Relaxed structures from a DFT study of interstitial H in amorphous In-Ga-Zn oxide (In:Ga:Zn = 2:1:2)

They can include metastable forms and reference structures, such as a clean host or a free molecule. Learned potentials proposed many of the starting structures, and made any amorphous part.

A periodic cell (Ga14HIn28O91Zn28, charge +1), relaxed in HSE06:
162
Lattice="12.618 0 0 0 12.618 0 0 0 12.618" pbc="T T T"
O 8.561 6.745 0.012
In 1.624 9.368 0.15
Ga 6.832 7.271 0.311
Zn 5.803 4.274 0.408
O 4.346 3.112 0.738
In 10.647 7.969 0.69
O 9.503 9.869 0.716
O 7.641 3.682 0.782
In 9.413 4.942 0.756
O 11.332 5.907 0.762
O 2.972 7.918 0.859
O 12.297 12.511 0.888
O 5.601 6.067 1.103
Zn 5.294 1.536 1.234
O 12.338 9.287 1.209
O 6.507 8.782 1.273
O 1.369 5.121 1.421
O 7.147 11.595 1.386
Ga 8.284 0.486 1.473
In 10.963 11.151 1.623
O 1.816 1.884 1.716
Ga 7.887 9.923 1.653
Zn 2.797 3.639 1.786
In 4.272 9.358 1.794
Zn 12.372 1.482 2.117
O 2.204 10.481 2.056
O 7.008 1.553 2.272
Zn 12.274 4.802 2.309
Zn 2.444 6.572 2.33
O 11.411 3.076 2.439
O 9.718 0.044 2.484
O 4.404 0.454 2.586
Ga 7.621 3.311 2.719
O 10.25 7.66 2.71
In 2.281 12.557 2.715
O 8.879 4.873 2.753
Zn 5.966 11.886 2.974
O 3.425 4.88 3.16
Zn 5.32 5.653 3.217
In 0.72 9.405 3.164
O 4.065 7.694 3.27
O 8.493 9.768 3.377
O 5.191 10.167 3.448
O 0.442 0.364 3.59
Ga 9.73 6.19 3.648
O 1.181 7.415 3.622
O 11.495 10.454 3.584
O 6.258 3.947 3.79
Zn 10.566 3.306 4.133
O 11.331 5.364 4.063
Zn 8.917 0.586 4.205
O 8.671 2.562 4.209
Zn 4.44 1.378 4.303
O 6.359 6.853 4.345
In 10.215 8.953 4.348
Ga 5.44 8.513 4.387
O 7.269 12.074 4.53
Ga 2.885 4.357 4.844
O 3.059 12.509 4.76
Zn 2.928 7.49 4.951
O 1.281 10.232 4.988
Ga 7.83 10.375 4.964
In 12.017 11.995 5.021
O 1.102 4.466 5.231
In 0.096 6.419 5.24
O 9.209 7.074 5.196
O 3.229 2.614 5.296
O 10.151 0.215 5.622
In 7.112 3.202 5.613
O 6.746 9.135 5.638
In 3.216 10.682 5.737
O 5.675 1.625 5.763
O 3.684 5.744 5.772
Ga 7.496 6.734 5.778
O 4.134 8.802 5.777
Zn 2.071 1.017 5.946
O 11.563 8.237 5.854
O 9.355 10.006 6.002
O 10.909 3.288 6.082
Zn 6.263 12.45 6.176
O 8.146 4.954 6.389
O 1.566 7.403 6.389
O 0.249 1.07 6.498
In 0.303 3.412 6.844
In 0.605 9.264 6.802
Zn 10.005 1.769 6.883
O 11.915 11.027 6.938
O 4.897 11.264 6.858
In 10.129 5.097 7.021
Zn 5.12 5.698 7.037
Zn 5.502 9.297 7.146
O 12.176 5.509 7.204
Zn 9.531 11.588 7.222
O 8.135 2.209 7.341
In 4.312 2.571 7.257
O 6.485 7.053 7.265
O 5.893 3.944 7.39
Zn 2.487 6.001 7.424
In 10.239 8.717 7.589
O 2.184 10.339 7.592
O 7.561 12.003 7.552
O 2.965 1.01 7.767
O 2.786 3.989 7.884
Ga 12.255 12.584 7.895
O 10.497 0.405 8.344
O 10.064 6.805 8.356
Zn 4.369 12.315 8.364
Ga 7.406 1.022 8.591
In 7.755 4.043 8.572
O 5.54 1.251 8.716
O 12.223 8.468 8.656
O 0.211 2.75 8.777
O 9.861 4.029 8.803
O 4.32 6.254 8.82
Ga 12.257 6.549 8.765
O 9.309 10.004 8.864
O 5.969 9.24 9.005
O 1.492 6.339 9.074
Zn 7.479 10.625 9.062
O 0.742 12.393 9.324
In 6.137 7.165 9.361
In 1.832 1.639 9.454
In 2.135 10.629 9.575
In 3.393 4.668 9.821
O 7.59 5.755 9.832
O 8.178 0.039 9.94
O 3.989 11.481 10.045
O 7.358 2.605 10.068
Ga 9.973 0.208 10.209
In 11.43 3.411 10.266
O 11.707 5.655 10.316
O 3.374 2.685 10.356
In 9.604 6.169 10.415
Ga 2.194 7.355 10.405
O 3.111 8.883 10.354
In 5.362 2.215 10.643
H 6.246 4.802 10.637
Zn 12.044 8.972 10.582
O 11.183 1.41 10.888
In 5.106 9.719 10.939
O 5.435 4.398 11.008
O 10.691 11.33 11.011
Zn 9.29 9.924 11.058
O 7.211 10.396 11.105
O 10.356 8.191 11.189
O 0.771 10.385 11.164
O 2.79 5.869 11.409
O 5.674 7.627 11.44
O 1.953 0.613 11.503
O 9.739 4.14 11.506
In 12.527 12.378 11.457
O 0.562 3.571 11.567
O 0.74 7.676 11.567
Zn 8.443 2.673 11.72
Zn 7.148 12.238 11.714
Zn 3.687 12.292 11.851
O 5.426 0.666 12.018
In 0.484 5.579 12.125
O 8.553 0.879 12.364
Zn 1.61 2.269 12.454
Zn 4.161 6.695 12.481
O 4.012 10.462 12.603

A periodic cell (Ga14HIn28O91Zn28, charge +1), relaxed in r2SCAN:
162
Lattice="12.618 0 0 0 12.618 0 0 0 12.618" pbc="T T T"
O 8.596 6.726 0.026
Zn 5.816 4.282 0.141
In 1.696 9.399 0.108
H 10.989 0.713 0.338
Ga 6.852 7.223 0.32
O 11.761 0.256 0.732
O 4.348 3.164 0.74
O 11.348 5.928 0.746
In 10.677 7.995 0.687
O 9.485 9.881 0.71
O 7.626 3.665 0.767
In 9.456 4.889 0.787
O 2.968 7.891 0.88
O 5.62 5.998 1.089
Zn 5.291 1.589 1.206
O 12.328 9.445 1.175
O 6.504 8.719 1.323
O 1.359 5.146 1.435
O 7.103 11.555 1.397
Ga 8.233 0.446 1.529
O 1.792 2.005 1.736
Ga 7.873 9.891 1.66
In 10.914 11.152 1.707
Zn 2.795 3.709 1.767
In 4.29 9.33 1.825
O 2.232 10.475 2.03
Zn 12.469 1.719 2.176
O 6.957 1.534 2.274
Zn 12.268 4.913 2.337
Zn 2.431 6.59 2.34
O 11.318 3.192 2.358
O 4.415 0.467 2.527
O 9.656 0.005 2.56
In 2.305 12.605 2.552
Ga 7.55 3.304 2.691
O 10.272 7.681 2.705
O 8.84 4.885 2.781
Zn 5.939 11.887 2.992
O 3.429 4.929 3.178
Zn 5.347 5.613 3.158
In 0.736 9.447 3.156
O 0.342 0.214 3.309
O 4.039 7.698 3.299
O 8.489 9.765 3.384
O 5.149 10.183 3.519
O 1.153 7.441 3.616
O 11.493 10.456 3.626
Ga 9.693 6.227 3.652
O 6.203 3.914 3.794
Zn 10.444 3.376 4.057
O 11.306 5.403 4.063
Zn 4.465 1.403 4.247
O 8.625 2.548 4.17
Zn 8.91 0.591 4.271
O 6.335 6.827 4.326
Ga 5.436 8.492 4.405
In 10.214 8.961 4.372
O 7.265 12.066 4.532
O 3.048 12.535 4.654
Ga 2.878 4.363 4.841
Zn 2.921 7.481 4.958
O 1.283 10.306 4.986
Ga 7.826 10.37 4.98
In 12.075 12.033 5.012
O 1.071 4.457 5.132
O 9.195 7.139 5.195
O 3.269 2.635 5.304
In 0.084 6.455 5.256
O 10.189 0.247 5.647
In 7.144 3.227 5.628
O 6.779 9.08 5.645
O 5.715 1.606 5.713
In 3.276 10.706 5.662
Ga 7.471 6.779 5.774
O 4.138 8.776 5.808
Zn 2.139 1.018 5.905
O 3.599 5.703 5.901
O 11.581 8.28 5.874
O 10.787 3.297 6.001
O 9.361 10.044 6.023
Zn 6.307 12.454 6.201
O 8.128 5.007 6.31
O 0.295 1.082 6.404
O 1.576 7.459 6.394
In 0.163 3.411 6.675
In 0.628 9.33 6.818
O 4.951 11.232 6.837
Zn 9.967 1.797 6.931
In 10.062 5.106 7.045
Zn 5.138 5.65 7.041
O 11.972 11.105 6.991
In 4.424 2.494 7.233
O 12.146 5.499 7.16
Zn 5.517 9.235 7.168
Zn 9.587 11.611 7.23
O 6.426 7.059 7.265
O 8.105 2.202 7.371
O 5.936 3.937 7.42
Zn 2.589 6.24 7.551
In 10.261 8.735 7.604
O 2.249 10.394 7.568
O 7.598 11.998 7.573
O 3.04 0.914 7.668
Ga 12.328 0.067 7.925
O 2.891 3.689 8.177
O 10.54 0.431 8.361
O 10.151 6.81 8.382
Zn 4.403 12.242 8.369
O 0.054 2.729 8.611
Ga 7.442 0.994 8.657
O 5.546 1.211 8.739
Ga 12.22 6.548 8.742
O 12.257 8.493 8.652
In 7.701 4.013 8.755
O 9.841 3.953 8.779
O 4.249 6.237 8.818
O 9.343 10.02 8.892
O 6.001 9.203 9.021
In 1.894 1.946 9.138
O 1.45 6.319 9.079
Zn 7.5 10.591 9.072
In 6.118 7.082 9.398
O 0.888 12.594 9.359
In 2.205 10.645 9.558
O 7.724 5.853 9.759
In 3.54 4.562 9.986
O 8.219 12.551 9.978
O 7.426 2.443 10.114
O 4.052 11.48 10.092
Ga 10.015 0.162 10.208
In 11.418 3.396 10.251
O 11.713 5.635 10.321
O 3.124 8.851 10.343
Ga 2.18 7.326 10.416
In 9.635 6.225 10.489
Zn 12.066 9 10.565
In 5.329 2.138 10.674
O 3.177 2.433 10.692
O 5.43 4.23 10.823
O 11.187 1.393 10.915
In 5.145 9.674 10.946
O 10.79 11.298 10.996
Zn 9.312 9.935 11.078
O 7.253 10.337 11.146
O 0.801 10.383 11.096
O 10.388 8.217 11.191
O 2.78 5.847 11.444
In 0.026 12.389 11.393
O 0.603 3.495 11.52
O 9.743 4.098 11.518
O 5.669 7.574 11.464
O 0.741 7.684 11.592
Zn 7.194 12.187 11.749
Zn 8.468 2.611 11.771
Zn 3.735 12.222 11.953
O 5.479 0.597 12.062
In 0.501 5.522 12.102
O 1.933 0.227 12.222
Zn 1.879 2.21 12.32
O 8.655 0.813 12.432
Zn 4.152 6.671 12.529
O 4.042 10.362 12.614

A periodic cell (Ga14HIn28O91Zn28, charge +1), relaxed in HSE06:
162
Lattice="12.618 0 0 0 12.618 0 0 0 12.618" pbc="T T T"
O 8.578 6.723 0.004
In 1.665 9.387 0.119
Zn 5.805 4.279 0.159
Ga 6.84 7.224 0.299
H 11.005 0.676 0.355
O 11.772 0.207 0.731
O 11.335 5.926 0.743
In 10.684 7.991 0.684
O 9.494 9.877 0.709
O 4.354 3.157 0.769
O 7.626 3.674 0.778
In 9.426 4.92 0.771
O 2.954 7.901 0.869
O 5.607 6.01 1.07
Zn 5.29 1.574 1.22
O 12.329 9.429 1.187
O 6.514 8.72 1.293
O 1.359 5.15 1.435
O 7.117 11.553 1.39
Ga 8.241 0.439 1.524
Ga 7.875 9.886 1.649
O 1.818 1.966 1.735
In 10.907 11.131 1.713
Zn 2.792 3.698 1.787
In 4.284 9.323 1.803
O 2.221 10.487 2.024
Zn 12.502 1.693 2.188
O 6.978 1.535 2.269
Zn 12.258 4.898 2.331
Zn 2.417 6.594 2.347
O 11.369 3.164 2.412
O 4.423 0.467 2.564
In 2.326 12.591 2.611
O 9.66 12.609 2.551
Ga 7.566 3.301 2.697
O 10.27 7.684 2.692
O 8.882 4.869 2.773
Zn 5.95 11.874 2.984
O 3.415 4.922 3.203
Zn 5.339 5.601 3.16
In 0.748 9.453 3.164
O 4.014 7.714 3.287
O 0.373 0.212 3.353
O 8.506 9.775 3.367
O 5.178 10.159 3.462
Ga 9.705 6.23 3.645
O 1.143 7.452 3.626
O 11.505 10.452 3.623
O 6.23 3.92 3.8
Zn 10.445 3.384 4.072
O 11.314 5.418 4.068
O 8.628 2.542 4.181
Zn 8.904 0.581 4.258
Zn 4.473 1.413 4.276
O 6.306 6.836 4.32
Ga 5.417 8.501 4.388
In 10.217 8.96 4.358
O 7.262 12.053 4.538
O 3.054 12.531 4.691
Ga 2.874 4.376 4.873
Zn 2.91 7.499 4.959
O 1.293 10.288 4.991
Ga 7.831 10.356 4.961
In 12.061 12.035 5.01
O 1.075 4.464 5.186
O 9.171 7.167 5.151
O 3.283 2.649 5.321
In 0.078 6.457 5.264
O 10.184 0.235 5.635
In 7.161 3.233 5.636
O 6.763 9.089 5.621
O 5.731 1.617 5.734
Ga 7.465 6.779 5.744
In 3.247 10.716 5.718
O 4.127 8.804 5.79
Zn 2.139 1.049 5.915
O 3.602 5.719 5.913
O 11.567 8.279 5.869
O 10.779 3.302 6.027
O 9.358 10.031 6.009
Zn 6.307 12.448 6.204
O 8.15 5.018 6.25
O 0.295 1.104 6.421
O 1.559 7.467 6.392
In 0.137 3.427 6.7
In 0.608 9.325 6.81
O 4.939 11.239 6.849
Zn 9.961 1.774 6.912
Zn 5.148 5.645 7.046
O 11.983 11.11 6.962
In 10.037 5.092 7.075
In 4.445 2.499 7.245
O 12.111 5.51 7.158
O 6.442 7.054 7.249
Zn 5.522 9.243 7.15
Zn 9.58 11.594 7.232
O 8.116 2.213 7.393
O 5.964 3.938 7.425
Zn 2.603 6.281 7.556
In 10.246 8.717 7.586
O 2.212 10.382 7.588
O 7.594 12.009 7.583
O 3.049 0.93 7.674
Ga 12.338 0.054 7.912
O 2.936 3.68 8.195
O 10.556 0.425 8.346
O 10.125 6.813 8.374
Zn 4.401 12.258 8.38
O 0.087 2.785 8.64
O 12.234 8.486 8.64
Ga 7.442 1 8.665
Ga 12.214 6.546 8.737
O 5.549 1.219 8.753
In 7.688 4.001 8.796
O 9.82 3.984 8.82
O 4.268 6.238 8.817
O 9.348 10.018 8.859
O 6 9.196 9.01
In 1.903 1.947 9.132
O 1.444 6.338 9.068
Zn 7.507 10.589 9.069
O 0.887 12.596 9.344
In 6.127 7.092 9.377
In 2.207 10.629 9.57
O 7.716 5.856 9.751
In 3.558 4.569 9.983
O 8.24 12.571 9.974
O 7.409 2.441 10.135
O 4.046 11.459 10.083
Ga 10.034 0.163 10.185
In 11.425 3.4 10.275
O 11.705 5.643 10.315
O 3.12 8.838 10.329
Ga 2.167 7.323 10.418
In 9.633 6.213 10.468
Zn 12.057 8.991 10.553
In 5.31 2.134 10.682
O 3.168 2.447 10.685
O 5.421 4.209 10.836
O 11.199 1.388 10.903
In 5.143 9.668 10.932
O 10.801 11.296 10.965
Zn 9.319 9.937 11.073
O 0.805 10.369 11.099
O 7.248 10.351 11.123
O 10.381 8.21 11.198
O 2.78 5.846 11.424
O 5.67 7.581 11.441
In 0.025 12.38 11.374
O 9.748 4.099 11.531
O 0.573 3.51 11.559
O 0.735 7.673 11.595
Zn 7.199 12.2 11.739
Zn 8.466 2.614 11.785
Zn 3.725 12.204 11.942
O 1.923 0.238 12.143
O 5.466 0.601 12.06
In 0.489 5.525 12.115
Zn 1.871 2.206 12.312
O 8.656 0.814 12.435
Zn 4.144 6.692 12.506
O 4.052 10.35 12.6

A periodic cell (Ga14HIn28O91Zn28, charge +1), relaxed in r2SCAN:
162
Lattice="12.618 0 0 0 12.618 0 0 0 12.618" pbc="T T T"
O 8.582 6.684 0.027
O 4.255 10.414 0.033
Zn 5.761 4.24 0.138
In 1.559 9.295 0.135
Ga 6.842 7.185 0.342
In 10.622 7.967 0.704
O 9.457 9.876 0.727
O 4.298 3.137 0.781
O 7.586 3.633 0.786
In 9.427 4.846 0.819
O 11.297 5.906 0.756
O 2.967 7.903 0.858
O 5.591 5.963 1.09
O 12.366 12.559 1.085
Zn 5.211 1.51 1.174
O 12.285 9.32 1.236
O 1.306 5.209 1.436
O 6.525 8.671 1.356
O 7.078 11.554 1.43
Ga 8.209 0.439 1.531
O 1.627 2.158 1.569
In 10.909 11.17 1.626
Zn 2.724 3.764 1.742
Ga 7.845 9.894 1.688
In 4.295 9.35 1.809
In 1.989 0.044 1.897
O 2.181 10.488 1.938
Zn 12.345 1.702 2.138
O 6.877 1.49 2.295
Zn 12.226 4.913 2.341
Zn 2.4 6.635 2.327
O 11.237 3.203 2.367
O 9.688 0.066 2.521
O 4.255 0.527 2.619
Ga 7.516 3.271 2.687
O 10.214 7.683 2.724
O 8.726 4.918 2.804
Zn 5.889 11.942 3.012
Zn 5.301 5.602 3.131
O 3.389 4.968 3.153
In 0.754 9.494 3.189
O 4.013 7.733 3.284
O 8.516 9.82 3.394
O 5.198 10.175 3.495
O 1.141 7.472 3.63
O 11.538 10.569 3.61
O 0.74 0.566 3.669
Ga 9.632 6.237 3.679
O 6.035 3.735 3.755
Zn 4.821 2.028 3.933
H 3.648 12.45 4.013
Zn 10.425 3.376 4.095
O 11.255 5.408 4.065
O 8.592 2.542 4.152
Zn 8.919 0.56 4.27
O 6.293 6.772 4.317
In 10.239 9.019 4.341
Ga 5.424 8.482 4.383
O 7.255 12.063 4.548
Ga 2.83 4.415 4.824
Zn 2.892 7.507 4.945
O 1.313 10.333 5.031
Ga 7.813 10.368 4.997
In 12.122 12.092 5.032
O 3.392 12.465 4.957
O 3.286 2.662 5.113
O 1.03 4.463 5.126
Zn 1.976 1.138 5.247
O 9.173 7.17 5.22
In 0.05 6.464 5.252
O 10.218 0.277 5.642
O 6.809 9.009 5.615
O 5.748 1.613 5.652
In 7.182 3.187 5.68
Ga 7.445 6.796 5.763
O 4.162 8.726 5.826
O 3.578 5.725 5.886
O 11.561 8.299 5.851
In 3.266 10.632 5.883
O 10.79 3.296 6.018
O 9.367 10.06 6.019
Zn 6.226 12.432 6.189
O 8.119 4.997 6.269
O 0.385 1.123 6.445
O 1.542 7.483 6.382
In 0.175 3.411 6.708
In 0.572 9.338 6.843
Zn 10.013 1.792 6.981
Zn 5.116 5.592 7.031
O 5.025 11.119 6.955
O 12 11.152 6.997
In 4.364 2.403 7.106
In 10.045 5.095 7.054
O 12.127 5.511 7.164
Zn 5.579 9.138 7.183
O 6.403 7.013 7.268
Zn 9.625 11.616 7.251
O 8.141 2.192 7.387
O 5.901 3.879 7.409
Zn 2.588 6.321 7.537
O 7.612 11.991 7.543
O 3.049 0.838 7.609
In 10.195 8.704 7.577
O 2.222 10.263 7.692
Ga 12.387 0.095 7.954
O 2.872 3.659 8.086
O 10.587 0.432 8.398
O 10.098 6.798 8.379
Zn 4.398 12.241 8.383
Ga 7.455 0.963 8.638
O 0.049 2.711 8.636
O 5.569 1.193 8.703
Ga 12.193 6.556 8.75
O 12.195 8.494 8.656
O 9.839 3.925 8.781
In 7.693 3.985 8.752
O 4.22 6.23 8.8
O 9.378 10.045 8.883
In 1.922 1.884 9.019
O 6.047 9.135 9.047
Zn 7.518 10.583 9.048
O 1.434 6.336 9.065
In 6.101 7.021 9.414
O 0.892 12.584 9.447
In 2.179 10.672 9.657
O 7.71 5.808 9.77
In 3.473 4.55 9.925
O 8.267 12.561 9.96
O 7.412 2.439 10.115
O 4.072 11.444 10.096
Ga 10.054 0.161 10.256
In 11.416 3.383 10.262
O 11.674 5.642 10.315
Ga 2.158 7.326 10.418
In 9.609 6.217 10.511
O 3.089 8.863 10.456
In 5.319 2.154 10.6
O 3.157 2.43 10.62
Zn 11.989 9.064 10.551
O 5.362 4.239 10.821
In 5.174 9.638 10.945
O 11.229 1.381 10.985
Zn 9.276 9.943 11.124
O 7.27 10.352 11.125
O 10.769 11.303 11.125
O 10.345 8.221 11.203
O 0.75 10.411 11.172
O 2.758 5.837 11.425
O 0.595 3.552 11.479
O 9.731 4.077 11.536
O 5.671 7.539 11.477
O 0.681 7.668 11.558
In 0.004 12.433 11.571
Zn 7.199 12.198 11.712
Zn 8.459 2.597 11.767
Zn 3.856 12.185 11.929
O 5.513 0.646 12.027
In 0.449 5.542 12.1
Zn 1.919 2.308 12.216
O 2.09 0.239 12.303
O 8.581 0.814 12.433
Zn 4.134 6.658 12.506

A periodic cell (Ga14HIn28O91Zn28, charge +1), relaxed in r2SCAN:
162
Lattice="12.618 0 0 0 12.618 0 0 0 12.618" pbc="T T T"
Zn 5.792 4.299 0.138
In 1.685 9.359 0.132
Ga 6.854 7.224 0.314
O 4.345 3.165 0.734
O 11.346 5.924 0.739
In 10.707 7.996 0.702
O 9.511 9.889 0.716
O 11.981 0.13 0.777
O 7.61 3.694 0.753
In 9.46 4.89 0.773
O 2.98 7.879 0.885
O 5.617 6.013 1.091
Zn 5.296 1.6 1.212
O 12.355 9.377 1.185
O 6.524 8.732 1.298
O 1.356 5.14 1.429
O 7.143 11.583 1.379
Ga 8.28 0.487 1.515
O 1.775 1.994 1.689
Ga 7.888 9.907 1.651
In 10.946 11.217 1.652
Zn 2.782 3.685 1.766
In 4.301 9.329 1.826
O 2.23 10.491 2.029
Zn 12.388 1.618 2.052
O 6.976 1.552 2.261
O 11.304 3.166 2.33
Zn 12.27 4.865 2.323
Zn 2.429 6.58 2.342
O 4.413 0.467 2.519
In 2.276 0.011 2.565
O 9.672 0.039 2.577
Ga 7.553 3.324 2.687
O 10.261 7.679 2.708
O 8.825 4.904 2.76
Zn 5.954 11.9 2.967
O 3.42 4.921 3.168
Zn 5.337 5.624 3.158
In 0.737 9.458 3.161
O 4.051 7.699 3.3
O 8.482 9.757 3.378
O 0.401 0.373 3.471
O 5.194 10.179 3.5
O 1.168 7.447 3.62
O 11.501 10.498 3.597
Ga 9.697 6.219 3.651
O 6.197 3.924 3.786
Zn 10.472 3.342 4.047
O 11.313 5.394 4.045
Zn 4.458 1.389 4.244
O 8.622 2.569 4.173
Zn 8.901 0.61 4.28
O 6.343 6.83 4.327
In 10.226 8.982 4.347
Ga 5.444 8.496 4.406
O 7.263 12.072 4.527
O 3.068 12.526 4.664
Ga 2.863 4.358 4.831
Zn 2.917 7.492 4.958
O 1.29 10.296 4.993
Ga 7.819 10.373 4.966
In 12.038 12.065 5.02
O 1.064 4.463 5.154
In 0.085 6.459 5.242
O 9.21 7.11 5.215
O 3.248 2.626 5.287
In 7.121 3.228 5.618
O 10.163 0.28 5.686
O 5.699 1.604 5.711
O 6.79 9.077 5.651
In 3.269 10.709 5.682
Ga 7.47 6.786 5.78
O 4.141 8.784 5.805
Zn 2.098 1.008 5.87
O 3.585 5.706 5.882
O 11.581 8.294 5.855
O 10.793 3.314 5.992
O 9.366 10.058 5.996
Zn 6.296 12.452 6.193
O 8.097 5.003 6.354
O 1.568 7.465 6.397
O 0.286 1.106 6.471
In 0.159 3.415 6.701
In 0.625 9.337 6.814
O 4.952 11.225 6.846
Zn 9.961 1.847 6.968
In 10.057 5.146 7.006
Zn 5.121 5.655 7.018
O 11.951 11.114 6.987
In 4.383 2.491 7.218
O 12.136 5.516 7.157
Zn 5.524 9.234 7.172
Zn 9.565 11.633 7.218
O 6.406 7.062 7.26
O 8.083 2.205 7.359
O 5.896 3.935 7.402
Zn 2.56 6.211 7.534
In 10.255 8.765 7.586
O 2.221 10.428 7.585
O 7.586 12.014 7.574
O 3.005 0.903 7.666
Ga 12.327 0.047 7.948
O 2.838 3.691 8.147
O 10.551 0.467 8.411
O 10.127 6.841 8.37
Zn 4.39 12.25 8.364
O 12.248 8.508 8.642
Ga 7.408 1.009 8.65
O 5.515 1.224 8.735
O 0.025 2.749 8.656
O 9.846 3.934 8.716
In 7.699 4.031 8.698
Ga 12.205 6.574 8.727
O 4.228 6.238 8.801
O 9.371 10.096 8.862
O 6.027 9.196 9.024
In 1.868 1.927 9.144
O 1.431 6.313 9.073
Zn 7.508 10.593 9.077
In 6.099 7.066 9.39
O 0.827 12.602 9.428
In 2.227 10.644 9.581
O 7.719 5.851 9.738
In 3.521 4.566 9.956
O 8.174 12.558 9.98
O 7.398 2.471 10.075
O 4.087 11.46 10.085
Ga 9.974 0.055 10.164
In 11.394 3.509 10.204
O 11.679 5.691 10.316
O 3.141 8.833 10.325
Ga 2.183 7.319 10.401
In 9.601 6.286 10.495
Zn 12.069 8.98 10.56
In 5.306 2.16 10.668
O 3.157 2.482 10.671
O 5.411 4.253 10.819
In 5.162 9.659 10.943
O 11.049 1.431 10.976
O 10.802 11.287 11.003
Zn 9.295 9.932 11.148
O 0.821 10.333 11.103
O 10.383 8.241 11.199
O 7.278 10.333 11.161
O 2.772 5.84 11.435
O 0.527 3.488 11.53
O 9.726 4.098 11.495
O 5.669 7.562 11.455
In 0.07 12.291 11.511
O 0.744 7.665 11.582
Zn 8.372 2.662 11.751
Zn 7.189 12.192 11.773
H 10.788 1.451 11.916
Zn 3.791 12.206 11.959
O 2.017 0.25 12.109
O 5.497 0.622 12.056
In 0.502 5.524 12.104
Zn 1.868 2.208 12.298
O 8.648 0.865 12.408
Zn 4.149 6.661 12.516
O 8.594 6.724 12.61
O 4.076 10.35 12.614

A periodic cell (Ga14HIn28O91Zn28, charge +1), relaxed in HSE06:
162
Lattice="12.618 0 0 0 12.618 0 0 0 12.618" pbc="T T T"
In 1.654 9.34 0.14
Zn 5.781 4.294 0.158
Ga 6.84 7.225 0.29
O 11.332 5.92 0.738
In 10.729 7.994 0.701
O 9.528 9.891 0.723
O 11.99 0.089 0.771
O 4.35 3.158 0.768
O 7.608 3.702 0.766
In 9.426 4.925 0.755
O 2.966 7.889 0.874
O 5.602 6.025 1.07
Zn 5.297 1.585 1.226
O 12.363 9.358 1.199
O 6.538 8.732 1.268
O 1.356 5.141 1.43
O 7.158 11.581 1.372
Ga 8.287 0.48 1.511
Ga 7.891 9.902 1.641
O 1.799 1.953 1.691
In 10.949 11.21 1.667
Zn 2.778 3.672 1.789
In 4.294 9.324 1.804
O 2.225 10.498 2.02
Zn 12.415 1.58 2.055
O 6.997 1.552 2.258
Zn 12.262 4.844 2.319
O 11.363 3.129 2.391
Zn 2.418 6.583 2.351
O 9.675 0.028 2.57
O 4.421 0.465 2.555
In 2.297 12.613 2.614
Ga 7.569 3.32 2.695
O 10.257 7.677 2.691
O 8.868 4.883 2.753
Zn 5.964 11.886 2.958
O 3.404 4.914 3.194
Zn 5.328 5.612 3.159
In 0.754 9.459 3.167
O 4.024 7.717 3.288
O 8.499 9.765 3.359
O 5.223 10.154 3.445
O 0.417 0.337 3.486
Ga 9.711 6.218 3.644
O 1.157 7.452 3.63
O 11.516 10.484 3.595
O 6.224 3.931 3.793
Zn 10.474 3.346 4.064
O 11.322 5.406 4.053
O 8.624 2.564 4.188
Zn 8.889 0.6 4.267
Zn 4.463 1.397 4.274
O 6.311 6.837 4.321
In 10.228 8.976 4.328
Ga 5.424 8.504 4.389
O 7.257 12.057 4.532
O 3.068 12.525 4.697
Ga 2.86 4.37 4.865
Ga 7.824 10.358 4.943
Zn 2.907 7.511 4.961
O 1.312 10.268 4.995
In 12.023 12.062 5.012
O 1.068 4.471 5.21
O 9.185 7.141 5.167
O 3.264 2.641 5.308
In 0.079 6.459 5.252
In 7.136 3.237 5.627
O 6.778 9.082 5.626
O 10.159 0.263 5.669
O 5.715 1.616 5.732
Ga 7.463 6.792 5.75
In 3.246 10.72 5.732
O 11.569 8.293 5.848
O 4.134 8.811 5.79
Zn 2.103 1.04 5.885
O 3.588 5.721 5.896
O 10.779 3.318 6.022
O 9.365 10.045 5.971
Zn 6.297 12.449 6.196
O 8.114 5.02 6.3
O 1.552 7.47 6.397
O 0.288 1.136 6.481
In 0.13 3.428 6.724
In 0.609 9.333 6.805
Zn 9.951 1.816 6.941
O 4.942 11.234 6.857
In 10.031 5.132 7.042
Zn 5.132 5.651 7.024
O 11.977 11.126 6.951
In 4.404 2.495 7.233
O 12.098 5.527 7.158
O 6.418 7.064 7.244
Zn 5.534 9.244 7.155
Zn 9.557 11.612 7.213
O 8.093 2.221 7.384
O 5.923 3.937 7.408
Zn 2.574 6.249 7.542
In 10.242 8.749 7.56
O 2.191 10.414 7.604
O 7.582 12.03 7.582
O 3.013 0.919 7.677
Ga 12.341 0.043 7.93
O 2.885 3.682 8.171
O 10.569 0.463 8.388
O 10.102 6.85 8.363
Zn 4.39 12.263 8.375
O 12.226 8.506 8.629
Ga 7.409 1.015 8.658
O 5.517 1.232 8.75
O 0.054 2.8 8.682
In 7.685 4.019 8.741
Ga 12.197 6.577 8.723
O 9.823 3.976 8.767
O 4.246 6.237 8.802
O 9.388 10.113 8.803
O 6.033 9.197 9.017
In 1.875 1.931 9.144
O 1.422 6.335 9.063
Zn 7.531 10.593 9.082
In 6.107 7.082 9.367
O 0.822 12.607 9.413
In 2.227 10.628 9.591
O 7.709 5.858 9.727
In 3.542 4.571 9.959
O 8.197 12.573 9.976
Ga 9.995 0.046 10.129
O 7.382 2.466 10.096
O 4.079 11.439 10.076
In 11.395 3.517 10.226
O 11.665 5.699 10.31
O 3.132 8.823 10.321
Ga 2.164 7.317 10.404
In 9.595 6.282 10.475
Zn 12.051 8.984 10.543
In 5.288 2.155 10.676
O 3.148 2.494 10.67
O 5.403 4.23 10.835
In 5.164 9.656 10.93
O 11.048 1.421 10.964
O 10.813 11.279 10.972
O 0.825 10.32 11.106
O 7.285 10.346 11.144
O 10.374 8.239 11.211
Zn 9.299 9.942 11.193
O 2.768 5.84 11.415
O 5.668 7.57 11.429
O 9.73 4.094 11.513
In 0.07 12.278 11.501
O 0.5 3.501 11.562
O 0.729 7.653 11.584
Zn 8.372 2.663 11.767
Zn 7.193 12.208 11.765
H 10.767 1.43 11.893
Zn 3.779 12.189 11.949
O 2.006 0.257 12.036
O 5.483 0.625 12.054
In 0.491 5.523 12.118
Zn 1.863 2.201 12.295
O 8.649 0.867 12.412
Zn 4.14 6.683 12.492
O 8.571 6.716 12.578
O 4.102 10.344 12.603
